Relaxed crystal structures

BaMn2Te2S (Pmmn), relaxed in r2SCAN+rVV10:
{"group": "Pmmn", "origin": 2, "cell": {"a": 11.454, "b": 4.512, "c": 7.175}, "sites": [["Ba", "2a", 0.25, 0.25, 0.5205], ["Mn", "4f", 0.5638, 0.25, 0.8815], ["Te", "4f", 0.546, 0.25, 0.2572], ["S", "2b", 0.25, 0.75, 0.237]]}

Ba3Mn2As2Te2 (I4/mmm), relaxed in HSE06:
{"group": "I4/mmm", "cell": {"a": 4.218, "c": 30.511}, "sites": [["Ba", "2a", 0, 0, 0], ["Ba", "4e", 0, 0, 0.1388], ["Mn", "4d", 0, 0.5, 0.25], ["As", "4e", 0, 0, 0.2999], ["Te", "4e", 0, 0, 0.4308]]}

LuMnAsTe (P4/nmm), relaxed in r2SCAN+rVV10:
{"group": "P4/nmm", "origin": 2, "cell": {"a": 4.257, "c": 11.541}, "sites": [["Lu", "2c", 0.25, 0.25, 0.3486], ["Mn", "2a", 0.75, 0.25, 0], ["As", "2c", 0.25, 0.25, 0.1179], ["Te", "2c", 0.25, 0.25, 0.6215]]}

KMn4As3 (P4/mmm), relaxed in r2SCAN+rVV10:
{"group": "P4/mmm", "cell": {"a": 4.161, "c": 9.917}, "sites": [["As", "1a", 0, 0, 0], ["K", "1b", 0, 0, 0.5], ["Mn", "4i", 0, 0.5, 0.1571], ["As", "2h", 0.5, 0.5, 0.2983]]}

Ba3Mn2As2Te2 (Pnma), relaxed in r2SCAN+rVV10:
{"group": "Pnma", "cell": {"a": 7.654, "b": 12.133, "c": 12.168}, "sites": [["Ba", "8d", 0.0869, 0.9404, 0.3612], ["Ba", "4c", 0.4004, 0.25, 0.2439], ["Mn", "8d", 0.9505, 0.112, 0.9692], ["As", "8d", 0.1674, 0.0596, 0.1193], ["Te", "4c", 0.0976, 0.25, 0.817], ["Te", "4c", 0.6651, 0.25, 0.0224]]}

Ba3Mn2As2Te2 (R-3m), relaxed in r2SCAN+rVV10:
{"group": "R-3m", "cell": {"a": 4.577, "c": 48.286}, "sites": [["Ba", "3a", 0, 0, 0], ["Ba", "6c", 0, 0, 0.4235], ["Mn", "6c", 0, 0, 0.1849], ["As", "6c", 0, 0, 0.133], ["Te", "6c", 0, 0, 0.2882]]}

Ba3Mn2As2Te2 (R-3m), relaxed in HSE06:
{"group": "R-3m", "cell": {"a": 4.628, "c": 48.396}, "sites": [["Ba", "3a", 0, 0, 0], ["Ba", "6c", 0, 0, 0.4228], ["Mn", "6c", 0, 0, 0.1852], ["As", "6c", 0, 0, 0.1321], ["Te", "6c", 0, 0, 0.2885]]}
